Relaxed point defects in CaAl2Br8 (C2/m)

Each is one defect in a periodic cell, named by the atoms that it adds and removes. Nearby atoms may have rearranged, and its site needn't be the most stable one. Unless it was free, the lattice is the bulk crystal's, which may come from another functional.

One Ca vacancy (Al12Br48Ca5, net moment 2 μB), relaxed in r2SCAN+rVV10:
65
Lattice="1.6497 0 -12.975 15.3161 0 -12.6507 -5.1836 -12.1972 -13.1372" pbc="T T T"
Br 8.912 -12.178 -34.315
Br 9.354 -10.265 -30.85
Br 12.818 -8.164 -30.68
Br 6.002 -12.155 -30.538
Al 8.189 -12.074 -29.968
Br 8.363 -11.889 -27.631
Br 4.87 -9.91 -27.586
Br 8.184 -7.976 -27.42
Br 11.696 -5.907 -27.393
Br 11.043 -10.685 -27.348
Br 0.772 -12.057 -27.201
Ca 10.133 -4.105 -25.772
Br 1.855 -9.969 -24.286
Br 12.131 -8.27 -24.282
Br 8.835 -9.996 -24.112
Br 5.497 -8.24 -24.088
Br 8.649 -5.963 -24.132
Br 12.392 -3.985 -23.926
Al 0.513 -8.159 -23.663
Al 7.776 -11.915 -23.611
Al 7.333 -4.155 -23.461
Al 5.294 -8.162 -21.771
Al 12.188 -3.99 -21.605
Br 0.247 -8.123 -21.351
Br -2.734 -10.426 -21.214
Br 3.95 -6.36 -21.128
Br 7.119 -4.109 -21.144
Br 4.087 -10.032 -21.022
Br 7.372 -8.051 -20.891
Br 10.894 -5.818 -20.929
Br 10.93 -2.147 -20.891
Ca 2.445 -8.204 -19.471
Ca 9.336 -3.993 -19.298
Br 0.851 -10.049 -17.878
Br 4.41 -4.144 -17.878
Br 0.888 -6.378 -17.841
Br 7.695 -2.164 -17.747
Br 4.663 -8.086 -17.626
Br 7.832 -5.836 -17.641
Br 14.516 -1.77 -17.555
Br 11.536 -4.073 -17.418
Al -0.407 -8.206 -17.164
Al 6.488 -4.034 -16.999
Al 4.449 -8.041 -15.309
Al 4.006 -0.281 -15.159
Al 11.269 -4.037 -15.107
Br -0.61 -8.211 -14.844
Br 6.285 -3.956 -14.682
Br 2.947 -2.2 -14.657
Br 3.133 -6.233 -14.638
Br -0.349 -3.925 -14.487
Br 9.927 -2.227 -14.484
Ca 1.649 -8.091 -12.998
Br 11.01 -0.139 -11.57
Br 0.087 -6.289 -11.376
Br 0.739 -1.51 -11.422
Br 3.598 -4.22 -11.349
Br 6.912 -2.286 -11.184
Br 3.42 -0.306 -11.14
Al 3.594 -0.122 -8.803
Br 5.781 -0.041 -8.231
Br -1.037 -4.031 -8.089
Br 2.428 -1.931 -7.922
Ca 0.825 0 -6.491
Br 2.869 -0.018 -4.456

Be in place of one Al atom (Al9BeBr40Ca5, charge +1), loosely relaxed in r2SCAN+rVV10:
55
Lattice="-7.658 4.0657 6.3253 -6.8332 -12.1972 -0.1622 12.8416 0 6.8119" pbc="T T T"
Br -4.91 -7.908 1.404
Br -8.334 -10.329 1.636
Br -1.469 -6.212 1.603
Br -1.498 -1.827 1.628
Br -4.552 -3.938 1.776
Br 2.417 -0.451 1.781
Al -2.83 -7.967 2.307
Al -2.792 -0.118 2.491
Br -6.536 -10.537 3.552
Be 1.539 -0.368 3.658
Al -4.837 -4.002 4.083
Al 1.972 -8.265 4.187
Br -3.014 -7.852 4.624
Br 0.659 -2.029 4.565
Br -9.483 -8.147 4.726
Br -6.132 -5.856 4.666
Br -6.148 -2.19 4.737
Br 0.842 -6.311 4.797
Br 3.866 -3.877 4.832
Br -2.867 -0.079 4.782
Br 0.58 -10.005 4.897
Br -2.764 -3.989 5.011
Br 7.639 -2.156 5.105
Br 4.007 -8.361 5.191
Br 2.285 1.113 5.159
Ca -7.7 -4.08 6.32
Ca -7.489 3.886 6.251
Ca -0.782 -7.991 6.476
Ca 6.079 -3.994 6.714
Ca -0.657 -0.866 6.786
Br -5.645 -8.223 7.871
Br -5.602 -0.217 7.899
Br -9.35 -5.828 7.971
Br 1.091 -3.823 7.974
Br -2.079 1.394 8.01
Br -2.319 -6.286 8.211
Br -5.489 -4.289 8.204
Br 4.566 2.241 8.184
Br 1.468 -7.973 8.325
Br 4.402 -5.756 8.256
Br 4.527 -2.082 8.256
Br 8.06 0.135 8.304
Br -2.436 -2.208 8.516
Br 1.486 0.057 8.471
Al -3.58 -8.165 8.789
Al 3.182 -3.878 8.912
Al -3.568 -0.185 8.874
Al 1.283 -8.106 10.637
Al 1.275 0.075 10.795
Br -3.772 -8.204 11.117
Br 2.933 -3.954 11.215
Br -0.01 -6.327 11.441
Br -0.026 -1.748 11.438
Br 6.868 2.188 11.352
Br 3.374 0.07 11.633

Be in place of one Al atom (Al9BeBr40Ca5, atomic moments summing to 0.7 μB), relaxed in r2SCAN+rVV10:
55
Lattice="-7.658 4.0657 6.3253 -6.8332 -12.1972 -0.1622 12.8416 0 6.8119" pbc="T T T"
Br -8.287 -10.419 1.525
Br -4.934 -8.152 1.481
Br -1.571 -6.319 1.634
Br -1.594 -1.892 1.566
Br -4.642 -4.086 1.727
Br 2.213 -0.214 1.897
Al -2.789 -0.041 2.322
Al -2.85 -8.138 2.36
Be 1.645 -0.258 3.93
Al -4.889 -4.084 4.04
Al 2.022 -8.105 4.162
Br -6.136 -10.508 4.505
Br -3.024 -0.058 4.634
Br -9.523 -8.128 4.742
Br -3.024 -8.044 4.679
Br -6.165 -5.927 4.703
Br 3.827 -3.85 4.744
Br -6.181 -2.252 4.691
Br 0.569 -1.933 4.68
Br -6.039 2.205 4.652
Br 0.775 -6.239 4.809
Br 0.73 -9.917 4.879
Br -2.817 -4.067 4.943
Br 7.591 -2.216 5.038
Br 4.097 -8.102 5.066
Br 3.269 0.416 5.226
Ca -7.695 -4.101 6.347
Ca -7.579 3.98 6.353
Ca -0.754 -8.022 6.505
Ca -0.753 -0.174 6.459
Ca 6.016 -4.049 6.639
Br -5.624 -8.194 7.866
Br -5.653 -0.078 7.851
Br -9.248 -5.918 8.009
Br 1.109 -4.036 8.041
Br -2.267 1.792 8.009
Br -2.322 -6.26 8.167
Br -5.437 -4.103 8.173
Br 4.468 -2.196 8.247
Br -2.322 -1.871 8.211
Br 7.98 0.056 8.233
Br 4.472 -5.866 8.267
Br 4.603 2.272 8.299
Br 1.473 -8.097 8.354
Br 1.412 0.006 8.378
Al -3.569 -8.13 8.812
Al -3.586 0.018 8.758
Al 3.188 -4.034 8.935
Al 1.233 -8.134 10.671
Al 1.194 0.002 10.688
Br -3.814 -8.127 11.121
Br 2.958 -4.044 11.249
Br -0.063 -6.327 11.38
Br -0.089 -1.826 11.374
Br 3.285 -0.008 11.554

Be in place of one Al atom (Al19BeBr80Ca10, charge -1), relaxed in r2SCAN+rVV10:
110
Lattice="-8.4829 4.0657 12.8128 -13.6664 -8.1315 -0.3244 12.8416 -8.1315 6.8119" pbc="T T T"
Ca -13.509 -8.139 -0.12
Ca -6.841 -4.074 -0.138
Br -8.379 -5.914 1.469
Br -11.427 -8.134 1.696
Br -4.613 -4.071 1.705
Br -1.55 -1.844 1.665
Al -9.669 -4.098 2.159
Al -2.806 0 2.334
Be -11.651 -8.127 3.929
Al -4.834 -12.19 4.025
Al -4.839 -4.081 4.024
Al 1.996 -8.123 4.183
Br -12.864 -6.333 4.494
Br -9.89 -4.041 4.466
Br -3.04 -8.134 4.625
Br -3.062 0.001 4.638
Br -6.113 -10.352 4.68
Br -6.119 -5.921 4.676
Br -6.126 -2.253 4.703
Br -9.701 -8.124 4.763
Br 3.787 -4.086 4.786
Br 0.8 -1.78 4.831
Br -2.749 -12.184 4.906
Br 0.718 -9.962 4.854
Br 0.719 -6.292 4.86
Br -2.757 -4.082 4.898
Br 7.563 -5.892 5.041
Br 4.078 -8.139 5.067
Ca -14.341 -8.115 6.026
Ca -7.68 -12.161 6.314
Ca -7.682 -4.113 6.306
Ca -0.82 -8.128 6.49
Br -15.96 -6.295 7.754
Br -12.557 -4.057 7.77
Br -5.725 -8.129 7.918
Br -5.663 0.005 7.869
Br -9.195 -10.353 7.983
Br -9.202 -5.914 7.978
Br -9.188 -2.242 7.96
Br -2.374 -14.423 8.147
Br 1.103 -12.158 8.063
Br -2.365 -9.967 8.121
Br -12.222 -8.137 8.058
Br -2.366 -6.295 8.123
Br 1.121 -4.076 8.12
Br -2.294 -1.814 8.071
Br -5.451 -12.19 8.194
Br 7.951 -8.133 8.233
Br -5.439 -4.058 8.183
Br 4.458 -10.378 8.294
Br 4.483 -5.895 8.293
Br 1.396 -8.123 8.357
Al -10.474 -4.079 8.635
Al -3.565 0.01 8.738
Al -3.642 -8.132 8.795
Al 3.206 -4.057 8.983
Al -19.287 -4.076 10.234
Al -12.474 -8.14 10.341
Al -12.493 0 10.346
Al -5.656 -12.193 10.511
Al -5.656 -4.06 10.496
Al 1.172 -8.132 10.672
Br -13.745 -6.295 11.029
Br -10.697 -4.064 10.957
Br -13.777 -1.833 11.014
Br -3.865 -8.127 11.112
Br -17.182 -4.061 11.07
Br -3.817 -0.006 11.059
Br -6.933 -10.355 11.201
Br -6.933 -5.896 11.181
Br -6.928 -2.226 11.181
Br -10.411 -0.011 11.227
Br -6.892 2.226 11.226
Br -0.106 -9.967 11.34
Br -10.402 -8.14 11.273
Br 2.994 -4.066 11.307
Br -3.574 -12.18 11.381
Br -0.106 -6.294 11.354
Br -3.576 -4.075 11.388
Br -0.084 -1.844 11.372
Br 6.732 -5.894 11.519
Br 3.251 -8.12 11.562
Ca -15.316 -8.117 12.646
Ca -8.48 -4.059 12.811
Ca -8.451 -12.196 12.852
Ca -1.643 -8.142 12.977
Br -13.382 -4.066 14.241
Br -16.851 -6.286 14.275
Br -6.547 -8.125 14.401
Br -10.02 -5.899 14.45
Br -6.548 -0.041 14.389
Br -9.97 -10.363 14.504
Br -13.089 -8.139 14.523
Br -10.022 -2.229 14.452
Br -3.191 -9.968 14.608
Br -3.186 -6.295 14.603
Br 0.353 -4.069 14.648
Br -3.188 -1.817 14.607
Br -6.237 -12.201 14.719
Br -6.263 -4.075 14.679
Br 0.577 -8.126 14.841
Br 3.696 -5.903 14.824
Al -11.302 -4.064 15.122
Al -4.464 -8.131 15.285
Al -4.476 0.031 15.289
Al 2.435 -4.067 15.547
Br -4.687 -8.12 17.595
Br -7.721 -10.376 17.71
Br -0.924 -6.297 17.841
Br 2.253 -4.068 17.85

S in place of one Br atom (Al10Br39Ca5S, charge +1), loosely relaxed in r2SCAN+rVV10:
55
Lattice="-7.658 4.0657 6.3253 -6.8332 -12.1972 -0.1622 12.8416 0 6.8119" pbc="T T T"
Br -2.105 -6.821 1.425
Br -4.641 -9.655 1.57
Br -1.545 -1.798 1.578
Br -4.547 -4.017 1.763
S 2.175 -0.026 1.841
Al -2.83 0.042 2.24
Al -2.604 -8.82 2.467
Al 2.025 -8.063 4.109
Al -4.793 -4.05 4.075
Al 1.854 0.025 4.136
Br -6.03 -5.958 4.633
Br -3.063 0.068 4.553
Br -6.244 -10.337 4.68
Br -3.022 -8.373 4.674
Br 0.651 -6.267 4.719
Br -9.675 -8.139 4.837
Br -6.154 -2.273 4.765
Br 0.871 -9.926 4.917
Br 4.124 -7.95 4.929
Br 3.763 -3.788 4.908
Br 0.572 -1.768 4.914
Br -2.732 -4.006 5.006
Br 3.944 0.02 5.022
Br 7.673 -2.228 5.102
Ca -7.713 -4.237 6.232
Ca -0.733 -8.127 6.506
Ca -0.923 0.09 6.523
Ca 6.059 -3.939 6.757
Br -5.605 -8.201 7.769
Br -2.347 -6.304 8.044
Br 1.095 -4.093 7.983
Br -3.022 -1.323 7.99
Br -8.712 -6.288 8.105
Br -5.501 -4.044 8.11
Br -5.534 1.517 8.127
Br 4.471 -10.343 8.172
Br 4.495 -5.88 8.206
Br 7.926 0.022 8.181
Br 1.499 -8.127 8.324
Br -1.926 2.203 8.31
Br 4.555 2.187 8.261
Br 4.432 -2.212 8.39
Br 1.316 -0.084 8.384
Al -3.565 -8.172 8.734
Al 3.155 -4.1 8.915
Al -3.481 0.688 9.022
Al 1.151 -8.139 10.615
Al 1.153 -0.073 10.706
Br -3.881 -8.142 11.033
Br -0.202 -6.318 11.178
Br 2.89 -4.22 11.221
Br -0.249 -1.823 11.38
Br 6.67 2.224 11.392
Br 3.232 -0.177 11.596
Ca -1.686 -8.135 12.859

S in place of one Br atom (Al10Br39Ca5S, atomic moments summing to 0.6 μB), loosely relaxed in r2SCAN+rVV10:
55
Lattice="-7.658 4.0657 6.3253 -6.8332 -12.1972 -0.1622 12.8416 0 6.8119" pbc="T T T"
Ca 0.059 -0.039 0.05
Br -4.902 -8.393 1.436
Br -1.616 -6.433 1.609
Br -1.604 -1.846 1.617
Br -4.605 -4.097 1.741
S 2.193 -0.305 1.844
Al -2.827 -8.292 2.342
Al -2.85 0.011 2.283
Al -4.848 -4.09 4.055
Al 1.965 -0.144 4.056
Al 1.994 -8.103 4.168
Br -6.106 -10.433 4.527
Br -3.056 0.019 4.603
Br -9.592 -8.172 4.725
Br -3.045 -8.198 4.65
Br -6.11 -5.958 4.673
Br 0.705 -6.271 4.838
Br 3.816 -3.971 4.808
Br -6.153 -2.277 4.751
Br 0.745 -9.951 4.854
Br 0.642 -1.89 4.927
Br 4.085 -8.082 5.028
Br -2.773 -4.072 4.953
Br 7.618 -2.219 5.067
Br 4.014 -0.063 5.055
Ca -7.698 -4.194 6.323
Ca -0.798 0.081 6.437
Ca -0.809 -8.13 6.495
Ca 6.034 -4.016 6.686
Br -5.692 -8.122 7.905
Br -9.181 -6.046 8.005
Br -2.581 -1.611 8.022
Br -5.631 0.726 7.985
Br -2.346 -6.298 8.128
Br 1.104 -4.068 8.067
Br 4.439 -10.37 8.226
Br -5.469 -4.014 8.173
Br 7.895 0.012 8.238
Br -2.087 2.025 8.201
Br 1.422 -8.094 8.327
Br 4.48 -5.885 8.262
Br 4.465 -2.222 8.326
Br 4.47 2.222 8.262
Br 1.388 -0.02 8.358
Al -3.617 -8.136 8.811
Al -3.53 0.338 8.854
Al 3.183 -4.07 8.958
Al 1.17 -8.141 10.642
Al 1.176 -0.015 10.673
Br -3.83 -8.136 11.119
Br -0.105 -6.32 11.344
Br 2.938 -4.102 11.271
Br -0.153 -1.821 11.342
Br 6.682 2.227 11.391
Br 3.256 -0.056 11.561

S in place of one Br atom (Al10Br39Ca5S, charge -1), loosely relaxed in r2SCAN+rVV10:
55
Lattice="-7.658 4.0657 6.3253 -6.8332 -12.1972 -0.1622 12.8416 0 6.8119" pbc="T T T"
Br -4.879 -8.134 1.354
Br -1.513 -6.382 1.586
Br -4.529 -3.921 1.728
Br 2.224 -0.282 1.733
Br -1.409 -1.53 1.851
Al -2.83 -8.188 2.275
Al -2.017 0.557 2.948
Al 1.465 -0.126 3.945
Al -4.837 -4.057 4.029
Al 1.968 -8.113 4.124
S -0.19 1.28 4.278
Br -9.651 -8.399 4.568
Br -3.092 -8.118 4.578
Br -6.137 -5.931 4.576
Br -6.194 -2.294 4.733
Br 0.696 -9.947 4.832
Br 0.688 -6.265 4.754
Br 3.863 -3.999 4.867
Br 0.675 -2.155 4.881
Br 4.047 -8.026 4.975
Br -2.785 -4.171 4.96
Br -3.135 -0.33 4.969
Br 7.575 -2.166 5.132
Br 3.404 0.303 5.112
Ca -7.675 -4.209 6.304
Ca -0.854 -8.075 6.405
Ca -0.808 -0.228 6.509
Ca 6.059 -4.038 6.72
Br -5.689 -8.221 7.742
Br 4.815 -10.01 7.859
Br -9.259 -5.999 7.932
Br -5.636 -0.136 7.978
Br -2.379 -6.295 8.1
Br -5.465 -4.155 8.138
Br 1.122 -3.994 8.11
Br 1.336 -7.863 8.233
Br -2.243 1.741 8.203
Br 4.528 2.238 8.208
Br 4.485 -5.863 8.29
Br 4.496 -2.185 8.313
Br -2.289 -1.949 8.351
Br 1.426 0.05 8.448
Al -3.643 -8.162 8.718
Br 8.648 0.702 8.752
Al -3.557 -0.059 8.867
Al 3.21 -4.027 8.963
Al 1.097 -8.264 10.52
Al 1.206 0.076 10.748
Br -3.921 -8.12 11.012
Br -0.024 -6.356 11.321
Br 2.963 -4.071 11.274
Br 6.572 2.18 11.391
Br -0.027 -1.782 11.453
Br 3.272 0.085 11.677
Ca -1.677 -8.123 12.901

S in place of one Br atom (Al10Br39Ca5S, charge +3), loosely relaxed in r2SCAN+rVV10:
55
Lattice="-7.658 4.0657 6.3253 -6.8332 -12.1972 -0.1622 12.8416 0 6.8119" pbc="T T T"
Br -1.61 -1.677 0.977
Br 1.723 0.098 1.619
Br -1.701 -10.367 2.351
Br -4.993 -8.481 2.477
Br -3.788 -4.091 2.51
Al -2.62 -8.278 2.647
Al 1.839 -0.774 3.72
Br 3.908 -2.024 3.896
Al 2.198 -8.662 4.171
Br 0.069 -2.122 4.31
Br -3.489 -0.61 4.268
Al -4.186 -2.904 4.456
Br -2.149 -7.154 4.581
Br 4.386 -8.91 4.885
S -5.466 -8.446 4.941
Br -5.769 -6.222 4.879
Br -6.454 -2.884 4.851
Br 7.494 -2.463 4.911
Br 1.547 -6.577 4.95
Br -9.529 -7.763 5.142
Br 0.845 -10.241 5.231
Br 2.139 0.826 5.321
Br 7.809 -5.87 5.926
Ca -8.247 -5.217 6.128
Ca 5.49 -11.491 6.183
Br -2.821 -3.62 6.155
Ca -0.296 -8.054 6.686
Br -1.947 1.137 7.021
Ca -0.782 -1.602 7.146
Br -9.514 -2.883 7.257
Br -5.693 -8.592 7.463
Br 1.039 -3.991 7.479
Ca 6.754 -3.54 7.465
Br -5.647 0.047 7.532
Br 4.641 -5.572 7.709
Br 4.314 -1.977 7.737
Br 4.661 2.051 7.787
Br -2.289 -6.524 8.146
Br 7.475 -0.596 8.061
Br -5.756 -4.724 8.22
Br 3.653 -10.387 8.307
Al -3.513 -8.46 8.427
Al 3.184 -3.895 8.391
Al -3.631 0.386 8.45
Br 1.674 -7.33 8.694
Br 1.301 -0.392 8.654
Al 9.649 -0.315 8.709
Br -2.669 -1.473 9.459
Br 2.98 -3.935 10.689
Br 2.745 3.571 10.798
Al 1.223 -7.528 10.954
Al 1.293 -0.224 10.973
Br 6.61 2.873 11.33
Br 3.473 -0.102 11.55
Br 0.095 -5.686 11.811

S in place of one Br atom (Al10Br39Ca5S, charge +2, atomic moments summing to 0.7 μB), loosely relaxed in r2SCAN+rVV10:
55
Lattice="-7.658 4.0657 6.3253 -6.8332 -12.1972 -0.1622 12.8416 0 6.8119" pbc="T T T"
Br -4.95 -8.142 1.477
Br -1.495 -6.305 1.578
Br -4.45 -4.004 1.737
Br 2.16 -0.028 1.794
Br -1.178 -1.59 1.914
Al -2.814 -8.102 2.223
Al -2.791 0.207 2.389
Al 0.585 -0.591 3.338
Al -4.74 -4.103 4.042
Al 2.029 -8.275 4.173
Br -2.948 -7.91 4.578
Br -6.091 -5.909 4.627
S 0.008 1.27 4.591
Br -2.858 0.116 4.703
Br -9.495 -8.13 4.757
Br 0.848 -6.354 4.784
Br 3.901 -4.157 4.846
Br -5.931 -2.247 4.79
Br 0.678 -10.031 4.907
Br -2.644 -4.192 4.944
Br -4.761 -10.518 5.02
Br 0.885 -2.169 4.958
Br 4.119 -8.328 5.083
Br 7.585 -2.284 5.084
Ca -7.601 -4.113 6.314
Ca -0.716 -8.045 6.503
Ca 6.129 -4.181 6.722
Ca -0.637 -0.538 6.902
Br -5.749 -8.186 7.855
Br -5.69 0.056 7.949
Br -9.248 -5.919 7.966
Br 1.161 -3.966 8.054
Br -2.179 1.581 8.13
Br 4.483 2.204 8.074
Br -2.334 -6.354 8.185
Br -5.43 -4.275 8.192
Br 4.614 -2.216 8.227
Br -2.536 -2.099 8.229
Br 8.085 -0.086 8.218
Br 4.519 -10.228 8.253
Br 1.527 -8.125 8.29
Br 4.466 -5.896 8.315
Br 1.624 0.02 8.499
Al -3.656 -8.203 8.706
Al 3.267 -3.99 8.932
Al -3.62 -0.113 8.86
Al 1.306 -8.049 10.597
Al 1.304 -0.001 10.823
Br -3.883 -8.307 11.037
Br 0.121 -6.121 11.201
Br 3.075 -3.934 11.242
Br 0.01 -1.867 11.351
Br 6.744 2.38 11.406
Br 3.363 0.062 11.766
Ca -1.594 -7.806 12.64

Na in place of one Ca atom (Al10Br40Ca4Na, charge +1, atomic moments summing to 1.5 μB), relaxed in r2SCAN+rVV10:
55
Lattice="-7.658 4.0657 6.3253 -6.8332 -12.1972 -0.1622 12.8416 0 6.8119" pbc="T T T"
Br -4.847 -8.23 1.328
Br -8.268 -10.325 1.602
Br -1.553 -6.298 1.637
Br -4.598 -4.049 1.706
Br -1.467 -1.849 1.765
Br 2.286 0.014 1.881
Al -2.786 -8.168 2.29
Al -2.675 0.025 2.387
Al -4.855 -4.055 4.013
Al 1.964 0.01 4.141
Al 1.972 -8.176 4.166
Br -6.186 -10.361 4.648
Br -3.067 -8.161 4.597
Br -6.163 -5.881 4.653
Br -6.105 -2.197 4.679
Br -3.069 0.038 4.683
Br 0.651 -9.989 4.815
Br -9.785 -8.132 4.83
Br 0.733 -6.306 4.812
Br 3.77 -4.031 4.785
Br 0.673 -1.836 4.8
Br -2.793 -4.108 4.967
Br 7.474 -2.218 5.02
Br 4.031 -8.236 5.131
Br 3.947 0.035 5.264
Ca -7.646 -4.019 6.312
Ca -0.822 -8.104 6.451
Ca -0.819 -0.026 6.514
Ca 6.002 -4.109 6.658
Br -5.586 -8.168 7.7
Br -5.672 0.107 7.836
Br -9.121 -5.907 7.951
Br 1.141 -4.021 8.006
Br 8.14 0.004 8.141
Br -2.315 -6.301 8.174
Br -5.413 -4.096 8.184
Br -2.375 -1.821 8.157
Br -2.289 1.859 8.153
Br 1.422 -8.171 8.288
Br 4.455 -5.924 8.29
Br 4.514 -2.25 8.314
Br 4.545 2.225 8.313
Br 1.421 0.035 8.376
Al -3.605 -8.151 8.828
Al -3.614 0.049 8.803
Al 3.203 -4.07 8.96
Al 1.03 -8.151 10.583
Al 1.135 0.038 10.682
Br -3.934 -8.159 11.087
Br -0.173 -6.273 11.2
Br 2.951 -4.073 11.269
Br -0.097 -1.834 11.333
Br 6.622 2.198 11.369
Br 3.199 0.096 11.639
Na -1.65 -8.132 12.967

Na in place of one Ca atom (Al20Br80Ca9Na, charge -1), relaxed in r2SCAN+rVV10:
110
Lattice="-8.4829 4.0657 12.8128 -13.6664 -8.1315 -0.3244 12.8416 -8.1315 6.8119" pbc="T T T"
Na -13.662 -8.127 -0.319
Ca -6.833 -4.066 -0.163
Br -8.377 -5.902 1.469
Br -11.448 -8.136 1.564
Br -4.612 -4.077 1.703
Br -1.542 -1.853 1.653
Al -11.651 -8.134 3.828
Al -4.833 -12.2 4.02
Al -4.833 -4.06 4.013
Al 1.994 -8.131 4.181
Br -9.877 -4.064 4.461
Br -3.044 -8.13 4.622
Br -12.919 -6.291 4.556
Br -3.045 0.001 4.611
Br -6.119 -10.36 4.693
Br -6.115 -5.901 4.69
Br -6.112 -2.227 4.693
Br -9.581 -8.133 4.783
Br 3.791 -4.068 4.785
Br -2.755 -12.184 4.892
Br 0.72 -9.97 4.851
Br 0.714 -6.297 4.857
Br -2.759 -4.081 4.913
Br 0.745 -1.843 4.882
Br 7.554 -5.901 5.016
Br 4.076 -8.13 5.062
Ca -7.658 -4.065 6.313
Ca -0.84 0.002 6.436
Ca -0.826 -8.142 6.485
Ca 6.014 -4.071 6.649
Br -16.03 -6.296 7.796
Br -12.56 -4.06 7.757
Br -5.726 -8.125 7.912
Br -5.725 -0.016 7.907
Br -9.207 -10.363 7.952
Br -12.285 -8.131 8.027
Br -9.198 -5.898 7.961
Br -9.198 -2.227 7.959
Br -2.365 -14.408 8.139
Br 1.106 -12.184 8.083
Br -2.371 -9.972 8.121
Br -2.365 -6.299 8.119
Br 1.104 -4.073 8.08
Br -2.362 -1.832 8.122
Br -5.439 -12.183 8.188
Br 7.944 -8.132 8.248
Br -5.439 -4.07 8.191
Br 4.47 -10.358 8.286
Br 4.46 -5.908 8.277
Br 1.393 -8.128 8.35
Al -10.476 -4.063 8.633
Al -3.643 -8.136 8.796
Al -3.646 0.006 8.794
Al 3.185 -12.2 8.951
Al 3.19 -4.069 8.96
Al 10.08 -8.13 9.076
Al -19.391 -4.067 10.219
Al -12.499 -8.128 10.338
Al -12.493 0.002 10.349
Al -5.662 -12.204 10.503
Al -5.665 -4.062 10.505
Al 1.168 -8.135 10.666
Br -10.701 -4.07 10.949
Br -13.769 -6.29 11.021
Br -17.255 -4.068 11.048
Br -13.778 -1.84 11.014
Br -3.869 -8.127 11.109
Br -3.869 -0.014 11.109
Br -6.946 -10.366 11.175
Br -10.413 -8.125 11.217
Br -6.943 -5.898 11.182
Br -6.937 -2.225 11.179
Br -10.414 -0.014 11.217
Br -6.947 2.212 11.154
Br -0.11 -9.97 11.341
Br -0.11 -6.299 11.338
Br 2.975 -4.067 11.27
Br -0.102 -1.835 11.345
Br -3.583 -12.182 11.391
Br -3.582 -4.072 11.388
Br 3.252 -8.138 11.542
Br 6.721 -5.902 11.501
Ca -8.483 -4.055 12.814
Ca -8.47 -12.201 12.86
Ca -1.65 -8.132 12.987
Ca -1.656 0.004 12.974
Br -13.384 -4.067 14.238
Br -16.86 -6.297 14.282
Br -10.053 -10.357 14.416
Br -6.549 -8.116 14.387
Br -10.022 -5.9 14.443
Br -10.028 -2.227 14.449
Br -6.552 -0.013 14.406
Br -13.099 -8.13 14.513
Br 0.274 -4.067 14.516
Br -3.195 -9.97 14.607
Br -3.193 -6.296 14.61
Br -3.189 -1.839 14.606
Br -6.263 -12.195 14.684
Br 3.611 -5.91 14.738
Br -6.264 -4.067 14.678
Br 0.569 -8.134 14.839
Al -11.302 -4.066 15.119
Al -4.475 -8.137 15.287
Al -4.474 0.002 15.278
Al 2.345 -4.067 15.469
Br -7.767 -10.343 17.644
Br -4.696 -8.121 17.597
Br 2.146 -4.068 17.734
Br -0.93 -6.296 17.83

Co in place of one Al atom (Al9Br40Ca5Co, atomic moments summing to 3.6 μB), relaxed in r2SCAN+rVV10:
55
Lattice="-7.658 4.0657 6.3253 -6.8332 -12.1972 -0.1622 12.8416 0 6.8119" pbc="T T T"
Br -4.9 -8.144 1.426
Br -1.52 -1.826 1.649
Br -1.539 -6.319 1.663
Br -4.606 -4.069 1.699
Br 2.175 0.003 1.852
Al -2.82 -8.159 2.317
Al -2.806 0.004 2.322
Al -4.835 -4.068 4.015
Al 2.006 -8.14 4.17
Co 1.974 -0.001 4.164
Br -3.037 -8.184 4.634
Br -3.05 0.014 4.632
Br -6.134 -10.334 4.681
Br -9.589 -8.119 4.742
Br -6.121 -5.898 4.688
Br -6.11 -2.23 4.692
Br -6.12 2.242 4.688
Br 0.72 -9.971 4.847
Br 0.732 -6.303 4.848
Br 3.795 -4.034 4.781
Br -2.756 -4.078 4.907
Br 0.688 -1.854 4.853
Br 7.529 -2.234 5.012
Br 4.085 -8.141 5.064
Br 4.011 -0.012 5.138
Ca -7.658 -4.061 6.323
Ca -0.807 -8.129 6.488
Ca -0.793 0.015 6.458
Ca 6.009 -4.077 6.653
Br -5.708 -8.162 7.865
Br -9.198 -5.919 7.945
Br -5.726 0.025 7.914
Br -2.36 -6.313 8.121
Br 1.111 -4.049 8.059
Br -2.365 -1.807 8.112
Br -2.359 1.86 8.107
Br -5.431 -4.079 8.18
Br 7.962 -0.009 8.227
Br 4.475 -10.356 8.287
Br 4.462 -5.894 8.295
Br 4.481 -2.224 8.282
Br 4.498 2.214 8.28
Br 1.406 -8.129 8.352
Br 1.406 0.008 8.355
Al -3.638 -8.156 8.777
Al -3.637 0.029 8.787
Al 3.188 -4.051 8.957
Al 1.171 -8.123 10.667
Al 1.164 0.003 10.665
Br -3.889 -8.155 11.089
Br -0.11 -6.286 11.333
Br 2.96 -4.037 11.272
Br -0.119 -1.833 11.33
Br 3.235 0.007 11.58
Ca -1.67 -8.118 12.95
